Relaxed structures from a DFT study of S substituting for Al at the Σ5 (210)[001] symmetric tilt grain boundary in CsCl-type RuAl

They can include metastable forms and reference structures, such as a clean host or a free molecule. Learned potentials proposed many of the starting structures, and made any amorphous part.

A bicrystal and its third vector (Al101Ru102S), relaxed in r2SCAN:
204
Lattice="8.9491 0 0 0 13.3405 0.0009 0 0.0015 23.1037" pbc="T T T"
Al 1.492 8.794 0.238
Al 4.473 8.795 0.238
Al 7.46 8.795 0.238
Ru 0.001 10.867 0.195
Ru 2.982 10.867 0.195
Ru 5.966 10.867 0.196
Al 1.492 2.013 0.324
Al 4.478 2.013 0.324
Al 7.455 2.013 0.324
Ru 0 4.002 0.517
Ru 2.983 4.002 0.517
Ru 5.966 4.003 0.521
Al 1.492 5.8 1.622
Al 4.474 5.799 1.623
Al 7.459 5.799 1.623
Al 1.492 12.455 1.631
Al 4.475 12.455 1.631
Al 7.458 12.455 1.631
Ru -0.001 1.163 2.049
Ru 2.984 1.162 2.049
Ru 0 7.883 1.982
Ru 2.983 7.883 1.982
Ru 5.966 7.88 1.977
Ru 5.966 1.163 2.054
Al 1.492 3.218 2.709
Al 4.474 3.218 2.711
Al 7.458 3.218 2.711
Al 1.492 9.858 2.74
Al 4.476 9.856 2.741
Al 7.457 9.856 2.741
Ru 0.001 5.165 3.461
Ru 2.983 5.165 3.461
Ru 5.966 5.165 3.462
Ru 0 11.794 3.461
Ru 2.983 11.794 3.462
Ru 5.966 11.795 3.462
Al 1.492 0.488 4.093
Al 4.472 0.486 4.102
Al 7.46 0.486 4.102
Al 1.492 7.203 4.052
Al 4.474 7.203 4.051
Al 7.458 7.203 4.051
Ru 0.001 2.485 4.7
Ru 2.983 2.485 4.7
Ru 5.966 2.484 4.702
Ru 0.001 9.168 4.729
Ru 2.983 9.168 4.729
Ru 5.966 9.164 4.726
Al 1.492 4.456 5.444
Al 4.476 4.457 5.443
Al 7.456 4.457 5.443
Al 1.492 11.111 5.521
Al 4.478 11.112 5.519
Al 7.455 11.112 5.519
Ru 0 6.508 6.046
Ru 2.982 6.508 6.046
Ru 5.966 6.511 6.046
Ru 0.01 13.13 6.086
Ru 2.974 13.13 6.086
Ru 5.966 13.132 6.084
Al 1.492 1.821 6.696
Al 4.473 1.816 6.695
Al 7.459 1.816 6.695
Al 1.491 8.501 6.711
Al 4.471 8.498 6.711
Al 7.461 8.498 6.711
Ru 2.987 3.796 7.431
Ru 5.966 3.797 7.432
Ru 8.944 3.796 7.431
Ru 2.986 10.423 7.556
Ru 5.966 10.396 7.554
Ru 8.946 10.423 7.556
Al 1.491 5.815 7.955
Al 4.48 5.826 7.958
Al 7.452 5.826 7.958
Al 4.441 12.48 8.037
Al 7.492 12.48 8.037
Al 1.492 12.464 8.089
Ru 0 1.158 8.725
Ru 2.983 1.158 8.724
Ru 5.966 1.153 8.722
Ru 2.984 7.769 8.802
Ru 5.965 7.804 8.82
Ru 8.947 7.769 8.802
Al 1.491 3.093 9.433
Al 4.483 3.077 9.45
Al 7.449 3.078 9.45
Al 1.491 9.687 9.568
Al 4.434 9.712 9.681
Al 7.497 9.712 9.681
Ru 2.986 5.17 9.938
Ru 5.966 5.19 9.937
Ru 8.946 5.17 9.938
Ru 5.966 11.833 9.974
Ru 0.059 11.835 10.224
Ru 2.924 11.835 10.223
Al 4.472 0.547 10.583
Al 7.46 0.548 10.584
Al 1.492 0.634 10.585
Ru 1.491 7.115 10.785
Ru 4.449 7.134 10.791
Ru 7.481 7.134 10.791
Ru 2.989 2.488 11.744
Ru 5.965 2.461 11.743
Ru 8.942 2.488 11.744
Al 1.492 4.542 11.787
Al 4.486 4.55 11.789
Al 7.447 4.55 11.789
S 1.491 11.218 11.899
Al 4.612 11.331 11.878
Al 7.32 11.331 11.878
Ru 5.965 9.295 12.069
Ru 0.028 9.459 12.091
Ru 2.954 9.46 12.091
Al 1.491 0.944 13.176
Al 4.471 0.875 13.174
Al 7.46 0.875 13.174
Al 4.45 7.544 13.176
Al 7.482 7.544 13.176
Al 1.492 7.566 13.16
Ru 0.051 12.139 13.445
Ru 2.931 12.139 13.445
Ru 0.001 5.461 13.523
Ru 2.982 5.461 13.523
Ru 5.966 5.466 13.535
Ru 5.965 12.176 13.674
Al 1.492 3.49 14.296
Al 4.477 3.481 14.286
Al 7.455 3.48 14.286
Al 4.459 10.121 14.28
Al 7.473 10.121 14.28
Al 1.491 10.109 14.361
Ru 2.984 1.531 14.998
Ru 5.965 1.535 15.003
Ru 8.947 1.531 14.998
Ru 0.003 8.169 15.015
Ru 2.98 8.169 15.015
Ru 5.966 8.177 15.004
Al 1.492 6.133 15.601
Al 4.476 6.138 15.604
Al 7.457 6.138 15.605
Al 1.491 12.838 15.609
Al 4.455 12.851 15.651
Al 7.476 12.851 15.651
Ru 2.986 4.168 16.271
Ru 5.966 4.172 16.272
Ru 8.947 4.168 16.271
Ru 2.987 10.87 16.256
Ru 5.966 10.854 16.262
Ru 8.945 10.87 16.256
Al 1.492 8.885 17.002
Al 4.477 8.882 16.995
Al 7.456 8.882 16.995
Al 1.492 2.233 17.064
Al 4.475 2.23 17.066
Al 7.457 2.23 17.066
Ru 0.006 0.209 17.619
Ru 2.976 0.209 17.618
Ru 5.966 0.21 17.623
Ru 0.001 6.833 17.599
Ru 2.983 6.833 17.599
Ru 5.966 6.835 17.599
Al 1.492 4.845 18.251
Al 4.476 4.846 18.253
Al 7.457 4.846 18.253
Al 1.492 11.525 18.252
Al 4.477 11.525 18.255
Al 7.455 11.525 18.255
Ru -0.001 9.543 18.984
Ru 2.984 9.542 18.984
Ru 5.966 9.539 18.988
Ru 0 2.941 19.101
Ru 2.983 2.942 19.101
Ru 5.967 2.941 19.101
Al 1.492 7.515 19.512
Al 4.474 7.514 19.512
Al 7.458 7.514 19.512
Al 1.492 0.858 19.585
Al 4.472 0.856 19.579
Al 7.46 0.856 19.579
Ru 0 12.177 20.275
Ru 2.983 12.177 20.275
Ru 5.966 12.178 20.275
Ru 0.001 5.552 20.36
Ru 2.983 5.552 20.36
Ru 5.966 5.553 20.359
Al 1.492 10.265 21.006
Al 4.475 10.264 21.006
Al 7.458 10.264 21.006
Al 1.492 3.631 21.238
Al 4.474 3.633 21.239
Al 7.459 3.633 21.239
Ru 0 8.168 21.488
Ru 2.983 8.168 21.488
Ru 5.966 8.168 21.491
Ru 2.984 1.5 21.594
Ru 5.966 1.5 21.59
Ru 8.948 1.5 21.594
Al 1.492 12.794 22.141
Al 4.474 12.794 22.142
Al 7.459 12.794 22.142
Ru 1.492 6.205 22.335
Ru 4.475 6.205 22.336
Ru 7.458 6.205 22.336

A bicrystal and its third vector (Al33Ru34S), relaxed in r2SCAN:
68
Lattice="2.983 0 0 0 13.3405 -0.01 0.0004 -0.0173 23.1137" pbc="T T T"
Al 1.493 8.809 0.24
Ru 0.001 10.879 0.187
Al 1.493 2.021 0.327
Ru 0.001 4.011 0.517
Al 1.493 5.81 1.624
Al 1.493 12.46 1.629
Ru 0.001 7.892 1.982
Ru 0.001 1.168 2.054
Al 1.493 3.225 2.71
Al 1.493 9.86 2.755
Ru 0.001 5.17 3.459
Ru 0.001 11.802 3.456
Al 1.493 0.485 4.108
Al 1.493 7.211 4.054
Ru 0.001 2.486 4.698
Ru 0.001 9.173 4.741
Al 1.493 4.458 5.441
Al 1.493 11.127 5.507
Ru 0.001 6.51 6.046
Ru 0.001 13.134 6.101
Al 1.493 1.815 6.693
Al 1.493 8.506 6.718
Ru 0.001 3.783 7.429
Ru 0.001 10.45 7.551
Al 1.493 5.799 7.95
Al 1.493 12.464 8.074
Ru 0.001 1.135 8.736
Ru 0.001 7.753 8.792
Al 1.493 3.098 9.424
Al 1.493 9.68 9.498
Ru 0.001 5.186 9.954
Ru 2.983 11.806 10.307
Al 1.493 0.632 10.584
Ru 1.493 7.138 10.79
Ru 0.002 2.474 11.749
Al 1.493 4.542 11.798
S 1.492 11.172 11.906
Ru 2.983 9.464 12.132
Al 1.493 0.911 13.172
Al 1.493 7.49 13.185
Ru 0 12.079 13.402
Ru 0.002 5.42 13.547
Al 1.493 3.454 14.315
Al 1.493 10.061 14.408
Ru 0.001 1.477 14.99
Ru 0.002 8.124 15.015
Al 1.493 6.092 15.629
Al 1.493 12.818 15.653
Ru 0.001 4.123 16.288
Ru 0.002 10.856 16.264
Al 1.493 8.851 17.007
Al 1.493 2.194 17.074
Ru 0.002 0.181 17.629
Ru 0.001 6.803 17.613
Al 1.493 4.817 18.266
Al 1.493 11.501 18.273
Ru 0.002 9.515 18.988
Ru 0.002 2.912 19.113
Al 1.493 7.489 19.524
Al 1.493 0.829 19.592
Ru 0.002 12.153 20.288
Ru 0.001 5.525 20.376
Al 1.493 10.238 21.009
Al 1.493 3.606 21.251
Ru 0.002 8.146 21.498
Ru 0.002 1.474 21.605
Al 1.493 12.767 22.152
Ru 1.493 6.185 22.35
